Relaxed crystal structures

LiGe2VO6 (C2/c), relaxed in r2SCAN+U+rVV10:
{"group": "C2/c", "cell": {"a": 9.607, "b": 8.673, "c": 5.192, "beta": 100.74}, "sites": [["Li", "4e", 0, 0.271, 0.25], ["V", "4e", 0, 0.9067, 0.25], ["Ge", "8f", 0.3, 0.0945, 0.2171], ["O", "8f", 0.1143, 0.084, 0.1313], ["O", "8f", 0.3807, 0.2547, 0.3751], ["O", "8f", 0.3606, 0.0671, -0.0827]]}

LiVO(PO4) (P1), relaxed in r2SCAN+U+rVV10:
{"group": "P1", "cell": {"a": 5.112, "b": 5.243, "c": 7.045, "alpha": 106.88, "beta": 107.75, "gamma": 97.9}, "sites": [["V", "1a", 0.985, 0.012, 0.032], ["V", "1a", 0.0167, 0.9946, 0.5345], ["P", "1a", 0.3235, 0.6386, 0.2619], ["P", "1a", 0.6766, 0.3669, 0.7482], ["O", "1a", 0.3752, 0.2343, 0.5865], ["O", "1a", 0.6285, 0.7644, 0.419], ["O", "1a", 0.1122, 0.6633, 0.3794], ["O", "1a", 0.8895, 0.3441, 0.6301], ["O", "1a", 0.6792, 0.6718, 0.8465], ["O", "1a", 0.3167, 0.3329, 0.1621], ["O", "1a", 0.2468, 0.7685, 0.0888], ["O", "1a", 0.7505, 0.2364, 0.9187], ["O", "1a", 0.9005, 0.057, 0.2469], ["O", "1a", 0.1047, 0.9512, 0.7682], ["Li", "1a", 0.7457, 0.3848, 0.319], ["Li", "1a", 0.2733, 0.6437, 0.7915]]}

Li7V2O2Cl9 (C2/m), relaxed in r2SCAN+U+rVV10:
{"group": "C2/m", "cell": {"a": 22.096, "b": 3.583, "c": 8.804, "beta": 108.34}, "sites": [["V", "4i", 0.2957, 0, 0.1181], ["O", "4i", 0.2058, 0, 0.9602], ["Cl", "4i", 0.4118, 0, 0.2189], ["Cl", "4i", 0.3541, 0, 0.8069], ["Cl", "4i", 0.2869, 0, 0.3738], ["Cl", "4i", 0.0594, 0, 0.4083], ["Cl", "2a", 0, 0, 0], ["Li", "4i", 0.5365, 0, 0.2056], ["Li", "4i", 0.1674, 0, 0.4014], ["Li", "4i", 0.8898, 0, 0.0147], ["Li", "2d", 0, 0.5, 0.5]]}

LiV2O5 (Cmc21), relaxed in r2SCAN+U+rVV10:
{"group": "Cmc2_1", "cell": {"a": 3.599, "b": 9.809, "c": 11.17}, "sites": [["Li", "4a", 0, 0.1019, 0], ["V", "4a", 0, 0.201, 0.3542], ["V", "4a", 0, 0.2051, 0.6522], ["O", "4a", 0, 0.0403, 0.3786], ["O", "4a", 0, 0.0451, 0.6277], ["O", "4a", 0, 0.2381, 0.8244], ["O", "4a", 0, 0.2444, 0.1809], ["O", "4a", 0, 0.286, 0.5089]]}

Li7V2O2Br9 (C2/m), relaxed in r2SCAN+U+rVV10:
{"group": "C2/m", "cell": {"a": 23.423, "b": 3.739, "c": 9.325, "beta": 107.76}, "sites": [["V", "4i", 0.2915, 0, 0.1064], ["O", "4i", 0.2096, 0, 0.9557], ["Br", "4i", 0.408, 0, 0.2174], ["Br", "4i", 0.3516, 0, 0.809], ["Br", "4i", 0.2861, 0, 0.3693], ["Br", "4i", 0.0603, 0, 0.4099], ["Br", "2a", 0, 0, 0], ["Li", "4i", 0.5382, 0, 0.204], ["Li", "4i", 0.1698, 0, 0.4054], ["Li", "4i", 0.8869, 0, 0.0178], ["Li", "2d", 0, 0.5, 0.5]]}

Li7V2O2Cl9 (P-1), relaxed in r2SCAN+U+rVV10:
{"group": "P-1", "cell": {"a": 3.457, "b": 8.669, "c": 11.658, "alpha": 106.57, "beta": 98.1, "gamma": 90.26}, "sites": [["Li", "1a", 0, 0, 0], ["Li", "2i", 0.0907, 0.7771, 0.1869], ["Li", "2i", 0.2677, 0.8554, 0.5345], ["Li", "2i", 0.4568, 0.6336, 0.908], ["V", "2i", 0.1737, 0.4532, 0.391], ["O", "2i", 0.2713, 0.6204, 0.5436], ["Cl", "1c", 0, 0.5, 0], ["Cl", "2i", 0.091, 0.2559, 0.1995], ["Cl", "2i", 0.1848, 0.9808, 0.3692], ["Cl", "2i", 0.3619, 0.394, 0.6929], ["Cl", "2i", 0.4582, 0.1346, 0.9173]]}

Li3GeVO5 (C2/m), relaxed in r2SCAN+U+rVV10:
{"group": "C2/m", "cell": {"a": 15.091, "b": 2.864, "c": 8.284, "beta": 105.75}, "sites": [["Li", "2a", 0, 0, 0], ["Li", "2c", 0, 0, 0.5], ["Li", "4i", 0.5991, 0, 0.2641], ["Li", "4i", 0.1927, 0, 0.0931], ["Ge", "4i", 0.5959, 0, 0.8125], ["V", "4i", 0.2008, 0, 0.6009], ["O", "4i", 0.009, 0, 0.7508], ["O", "4i", 0.6069, 0, 0.5778], ["O", "4i", 0.2031, 0, 0.3536], ["O", "4i", 0.3988, 0, 0.9693], ["O", "4i", 0.8121, 0, 0.1605]]}

Li5Lu3V2O10 (P-1), relaxed in r2SCAN+U+rVV10:
{"group": "P-1", "cell": {"a": 3.131, "b": 8.104, "c": 8.853, "alpha": 72.08, "beta": 89.95, "gamma": 79.24}, "sites": [["Li", "1a", 0, 0, 0], ["Li", "2i", 0.1976, 0.609, 0.6408], ["Li", "2i", 0.4019, 0.191, 0.1804], ["Lu", "1b", 0, 0, 0.5], ["Lu", "2i", 0.3899, 0.2209, 0.7012], ["V", "2i", 0.2024, 0.5948, 0.0893], ["O", "2i", 0.0089, 0.9856, 0.2521], ["O", "2i", 0.1947, 0.5882, 0.8687], ["O", "2i", 0.2058, 0.5841, 0.319], ["O", "2i", 0.4029, 0.2012, 0.4551], ["O", "2i", 0.4102, 0.2223, 0.9501]]}

Li5V2Mo3O10 (P-1), relaxed in r2SCAN+U+rVV10:
{"group": "P-1", "cell": {"a": 2.954, "b": 7.959, "c": 8.63, "alpha": 105.98, "beta": 90.78, "gamma": 99.64}, "sites": [["Li", "1a", 0, 0, 0], ["Li", "2i", 0.1973, 0.398, 0.6158], ["Li", "2i", 0.405, 0.799, 0.1897], ["V", "2i", 0.2, 0.4031, 0.0949], ["Mo", "1b", 0, 0, 0.5], ["Mo", "2i", 0.3708, 0.7927, 0.704], ["O", "2i", 0.0331, 0.0012, 0.2526], ["O", "2i", 0.1977, 0.4103, 0.8651], ["O", "2i", 0.2216, 0.4091, 0.3301], ["O", "2i", 0.4027, 0.7865, 0.948], ["O", "2i", 0.4064, 0.7958, 0.4561]]}

Li5V2Mo3O10 (P1), relaxed in r2SCAN+U+rVV10:
{"group": "P1", "cell": {"a": 2.983, "b": 7.406, "c": 8.9, "alpha": 75.73, "beta": 89.03, "gamma": 89.36}, "sites": [["Li", "1a", 0, 0, 0], ["Li", "1a", 0.0009, 0.2247, 0.3651], ["Li", "1a", 0.493, 0.4749, 0.4826], ["Li", "1a", 0.5045, 0.7025, 0.9037], ["Li", "1a", 0.5101, 0.2872, 0.1023], ["V", "1a", 0.5128, 0.9093, 0.2803], ["V", "1a", 0.9908, 0.7837, 0.59], ["Mo", "1a", 0.0237, 0.4023, 0.7979], ["Mo", "1a", 0.4929, 0.0917, 0.686], ["Mo", "1a", 0.9977, 0.595, 0.1884], ["O", "1a", 0.0081, 0.5027, 0.9899], ["O", "1a", 0.0174, 0.7134, 0.3898], ["O", "1a", 0.4779, 0.9673, 0.4942], ["O", "1a", 0.495, 0.8058, 0.0951], ["O", "1a", 0.4987, 0.4003, 0.2881], ["O", "1a", 0.5198, 0.6028, 0.6829], ["O", "1a", 0.5258, 0.1997, 0.8864], ["O", "1a", 0.9803, 0.0819, 0.2014], ["O", "1a", 0.9909, 0.2943, 0.5923], ["O", "1a", 0.9964, 0.8884, 0.7772]]}

Li3V2Mo4O11 (C2/m), relaxed in r2SCAN+U+rVV10:
{"group": "C2/m", "cell": {"a": 18.963, "b": 3.148, "c": 7.453, "beta": 105.04}, "sites": [["Li", "2a", 0, 0, 0], ["Li", "4i", 0.4587, 0, 0.6445], ["V", "4i", 0.1799, 0, 0.4669], ["Mo", "4i", 0.0924, 0, 0.7149], ["Mo", "4i", 0.3551, 0, 0.9018], ["O", "2c", 0, 0, 0.5], ["O", "4i", 0.0988, 0, 0.2331], ["O", "4i", 0.1725, 0, 0.958], ["O", "4i", 0.2759, 0, 0.644], ["O", "4i", 0.3661, 0, 0.4245], ["O", "4i", 0.4476, 0, 0.1448]]}

Li5V2Mo3O10 (P1), relaxed in r2SCAN+U+rVV10:
{"group": "P1", "cell": {"a": 2.999, "b": 8.14, "c": 8.306, "alpha": 75.09, "beta": 89.8, "gamma": 79.69}, "sites": [["Li", "1a", 0, 0, 0], ["Li", "1a", 0.0041, 0.9759, 0.514], ["Li", "1a", 0.159, 0.6482, 0.6125], ["Li", "1a", 0.4024, 0.1674, 0.2224], ["Li", "1a", 0.597, 0.8263, 0.7801], ["V", "1a", 0.4471, 0.1819, 0.7027], ["V", "1a", 0.8105, 0.3913, 0.4166], ["Mo", "1a", 0.2317, 0.6095, 0.0959], ["Mo", "1a", 0.5768, 0.8056, 0.3101], ["Mo", "1a", 0.7907, 0.3937, 0.9009], ["O", "1a", 0.1932, 0.5872, 0.3627], ["O", "1a", 0.1933, 0.5901, 0.8523], ["O", "1a", 0.3845, 0.1993, 0.9404], ["O", "1a", 0.412, 0.2201, 0.4554], ["O", "1a", 0.5853, 0.8032, 0.5523], ["O", "1a", 0.6384, 0.8007, 0.0451], ["O", "1a", 0.8219, 0.4071, 0.1628], ["O", "1a", 0.8496, 0.3773, 0.654], ["O", "1a", 0.988, 0.9941, 0.2555], ["O", "1a", 0.9939, 0.0171, 0.7446]]}

Li5V2Mo3O10 (C2/m), relaxed in r2SCAN+U+rVV10:
{"group": "C2/m", "cell": {"a": 5.122, "b": 15.217, "c": 5.181, "beta": 108.86}, "sites": [["Mo", "2a", 0, 0, 0], ["Mo", "4g", 0, 0.3961, 0], ["V", "4g", 0, 0.2028, 0], ["Li", "2d", 0, 0.5, 0.5], ["Li", "4h", 0, 0.2976, 0.5], ["Li", "4h", 0, 0.1036, 0.5], ["O", "4i", 0.7356, 0, 0.2459], ["O", "8j", 0.2536, 0.2949, 0.2353], ["O", "8j", 0.2313, 0.1055, 0.2394]]}
